Relaxed structures: InAs0.3125P0.6875/In0.4375Al0.1875Ga0.375As on InP(001)

Each layer is strained to the substrate's lattice, and an alloy is one quasirandom cell.

A superlattice of the two layers (Al5As33Ga7In36P15), relaxed in r2SCAN:
96
Lattice="8.3226 0 0 0 8.3226 0 0 0 35.4431" pbc="T T T"
In 4.191 0.055 0.687
In 8.289 0.068 0.759
In 0.002 4.101 0.818
In 4.157 4.115 0.789
P 6.217 0.043 2.223
As 2.102 0.039 2.251
P 2.091 4.123 2.275
P 6.229 4.126 2.265
In 2.084 6.207 3.727
In 6.232 6.261 3.663
In 2.128 2.116 3.825
In 6.194 2.067 3.761
P 4.181 2.076 5.309
As 8.303 2.073 5.294
As 4.179 6.251 5.268
As 8.299 6.254 5.257
In 4.162 0.032 6.821
In 4.209 4.133 6.787
In 8.269 4.171 6.819
In 8.319 8.316 6.857
P 2.088 0.005 8.307
P 6.231 0.004 8.309
As 2.088 4.161 8.307
P 6.229 4.159 8.316
In 2.082 2.04 9.826
In 6.235 2.082 9.78
In 6.23 6.243 9.77
In 2.086 6.287 9.817
P 8.304 6.244 11.249
P 4.175 2.071 11.276
P 8.304 2.078 11.259
P 4.175 6.252 11.264
In 4.162 4.169 12.72
In 8.318 4.162 12.721
In 4.21 8.315 12.744
In 8.268 8.322 12.714
P 2.081 4.166 14.181
P 6.238 4.167 14.19
As 2.063 8.314 14.232
P 6.254 8.315 14.253
In 2.102 2.14 15.705
In 6.221 2.104 15.675
In 2.058 6.177 15.727
In 6.262 6.216 15.698
P 4.168 2.092 17.16
As 8.315 2.171 17.238
As 4.166 6.236 17.246
As 8.314 6.135 17.329
In 0.003 0.03 18.741
In 4.156 0.08 18.699
In 4.168 4.086 18.719
Ga 8.316 4.11 18.719
As 1.974 4.048 20.174
As 6.349 4.055 20.177
As 2.091 0.105 20.297
As 6.23 0.098 20.283
Al 2.044 2.115 21.687
Al 6.275 2.11 21.661
In 2.05 6.201 21.671
In 6.272 6.206 21.672
As 4.177 2.194 22.975
As 8.302 2.081 23.088
As 4.162 6.14 23.181
As 8.321 6.248 23.274
In 4.184 0.059 24.531
Ga 8.307 0.05 24.542
Ga 4.181 4.11 24.519
Ga 8.31 4.118 24.524
As 2.083 4.054 25.837
As 1.976 0.104 25.948
As 6.249 4.146 25.915
As 6.352 0.005 26.026
Al 2.05 2.115 27.319
Ga 6.282 2.113 27.323
In 2.052 6.204 27.334
Ga 6.287 6.2 27.342
As 4.163 2.082 28.586
As 0.006 2.192 28.711
As 4.265 6.245 28.73
As 8.233 6.132 28.852
In 4.186 0.056 30.229
In 8.302 0.051 30.229
In 4.177 4.11 30.222
Ga 8.303 4.106 30.248
As 6.333 4.04 31.709
As 1.987 4.064 31.682
As 2.081 0.097 31.772
As 6.245 0.109 31.819
Al 2.061 2.103 33.174
Al 6.26 2.109 33.209
In 2.053 6.218 33.187
In 6.268 6.203 33.187
As 4.155 2.129 34.513
As 0.005 2.103 34.558
As 4.162 6.21 34.702
As 8.32 6.228 34.77
